Relaxed crystal structures

Pb2Fe3O8 (C2/m), relaxed in r2SCAN:
{"group": "C2/m", "cell": {"a": 11.073, "b": 6.104, "c": 5.104, "beta": 111.22}, "sites": [["Pb", "4i", 0.2785, 0, 0.829], ["Fe", "2a", 0, 0, 0], ["Fe", "4h", 0, 0.2616, 0.5], ["O", "4i", 0.0997, 0, 0.4107], ["O", "4i", 0.3993, 0, 0.5649], ["O", "8j", 0.1129, 0.2206, 0.9059]]}

Pb2Fe5O9 (P-3m1), relaxed in r2SCAN:
{"group": "P-3m1", "cell": {"a": 5.959, "c": 7.35}, "sites": [["Pb", "2d", "1/3", "2/3", 0.3799], ["Fe", "3e", 0.5, 0, 0], ["Fe", "2c", 0, 0, 0.2539], ["O", "6i", 0.1731, 0.8269, 0.171], ["O", "2d", "1/3", "2/3", 0.8718], ["O", "1b", 0, 0, 0.5]]}

Fe5O8 (F-43m), relaxed in r2SCAN:
{"group": "F-43m", "cell": {"a": 8.323}, "sites": [["Fe", "4a", 0, 0, 0], ["Fe", "16e", 0.6211, 0.6211, 0.6211], ["O", "16e", 0.3889, 0.3889, 0.3889], ["O", "16e", 0.8674, 0.8674, 0.8674]]}

Pb2Fe5O10 (C2/m), relaxed in r2SCAN:
{"group": "C2/m", "cell": {"a": 10.418, "b": 5.689, "c": 6.939, "beta": 95.99}, "sites": [["Pb", "4i", 0.6594, 0, 0.451], ["Fe", "2b", 0, 0.5, 0], ["Fe", "4e", 0.25, 0.25, 0], ["Fe", "4i", 0.0071, 0, 0.2769], ["O", "4i", 0.836, 0, 0.1601], ["O", "8j", 0.0963, 0.2526, 0.1671], ["O", "4i", 0.6571, 0, 0.8555], ["O", "4h", 0, 0.2216, 0.5]]}

Fe2O3 (P-1), relaxed in r2SCAN:
{"group": "P-1", "cell": {"a": 5.96, "b": 5.961, "c": 6.398, "alpha": 101.67, "beta": 103.63, "gamma": 90.61}, "sites": [["Fe", "1a", 0, 0, 0], ["Fe", "1c", 0, 0.5, 0], ["Fe", "2i", 0.5391, 0.7848, 0.1659], ["Fe", "2i", 0.3481, 0.3046, 0.3407], ["Fe", "2i", 0.8526, 0.2942, 0.3732], ["O", "2i", 0.2301, 0.7477, 0.9986], ["O", "2i", 0.7614, 0.7455, 0.9982], ["O", "2i", 0.5807, 0.5662, 0.3416], ["O", "2i", 0.5796, 0.093, 0.3206], ["O", "2i", 0.0831, 0.099, 0.3178], ["O", "2i", 0.0797, 0.5423, 0.3265]]}

Fe2O3 (Cm), relaxed in r2SCAN:
{"group": "Cm", "cell": {"a": 10.232, "b": 5.879, "c": 8.95, "beta": 125.91}, "sites": [["Fe", "2a", 0.5, 0, 0], ["Fe", "4b", 0.2521, 0.2458, -0.0019], ["Fe", "2a", 0.1314, 0, 0.2509], ["Fe", "2a", 0.5306, 0, 0.3631], ["Fe", "2a", 0.8941, 0, 0.4173], ["Fe", "2a", 0.875, 0, 0.7578], ["Fe", "2a", 0.4707, 0, 0.6379], ["O", "2a", 0.2551, 0, 0.1567], ["O", "4b", 1.0001, 0.2642, 0.1668], ["O", "2a", 0.7483, 0, 0.154], ["O", "2a", 0.2552, 0, 0.4939], ["O", "2a", 0.7588, 0, 0.5009], ["O", "4b", -0.0011, 0.2734, 0.4954], ["O", "2a", 0.7483, 0, 0.8456], ["O", "4b", 0.0072, 0.2633, 0.8391], ["O", "2a", 0.2683, 0, 0.866]]}

Fe2O3 (Cm), relaxed in PBE+U:
{"group": "Cm", "cell": {"a": 10.473, "b": 5.95, "c": 9.125, "beta": 125.92}, "sites": [["Fe", "2a", 0.5, 0, 0], ["Fe", "4b", 0.2558, 0.2466, 1.0034], ["Fe", "2a", 0.1353, 0, 0.254], ["Fe", "2a", 0.5364, 0, 0.3668], ["Fe", "2a", 0.8947, 0, 0.4195], ["Fe", "2a", 0.8798, 0, 0.7633], ["Fe", "2a", 0.4724, 0, 0.6386], ["O", "2a", 0.2552, 0, 0.157], ["O", "4b", 0.0031, 0.2674, 0.1744], ["O", "2a", 0.7504, 0, 0.1543], ["O", "2a", 0.2586, 0, 0.4959], ["O", "2a", 0.7643, 0, 0.5081], ["O", "4b", 1.0009, 0.2736, 0.4974], ["O", "2a", 0.7567, 0, 0.8526], ["O", "4b", 0.0135, 0.2659, 0.8416], ["O", "2a", 0.2784, 0, 0.8784]]}
